Relaxed point defects in GeSi2N4 (P21/m)

Each is one defect in a periodic cell, named by the atoms that it adds and removes. Nearby atoms may have rearranged, and its site needn't be the most stable one. Unless it was free, the lattice is the bulk crystal's, which may come from another functional.

One interstitial He atom (Ge4HeN16Si8), relaxed in r2SCAN with the lattice free:
29
Lattice="0 5.9154 0 -3.8512 0 6.72 7.7781 -14.7886 0.0134" pbc="T T T"
He -0.003 2.233 0.02
N 2.446 -2.21 0.295
N 2.446 0.761 0.295
Si 2.481 -3.682 1.234
Si 2.462 -0.724 1.215
Ge 5.545 -9.598 1.569
Ge 5.526 -6.64 1.575
N 6.479 -14.03 2.05
N 6.479 -11.081 2.05
N 1.063 -0.724 2.247
N 3.849 -9.598 2.289
N 3.828 -6.64 2.277
N 1.089 -3.682 2.28
Si 0.279 -2.206 2.749
Si 0.279 0.757 2.749
Si 3.65 -9.598 4.01
Si 3.651 -6.64 3.993
N 2.866 -8.114 4.516
N 2.866 -5.166 4.516
N 0.084 -2.201 4.463
N 0.084 0.752 4.463
N -2.518 2.233 4.622
N -2.544 5.191 4.687
Ge -1.61 -2.206 5.17
Ge -1.61 0.757 5.17
Si 1.445 -8.116 5.526
Si 1.445 -5.164 5.526
N 1.457 -9.598 6.451
N 1.421 -6.64 6.455
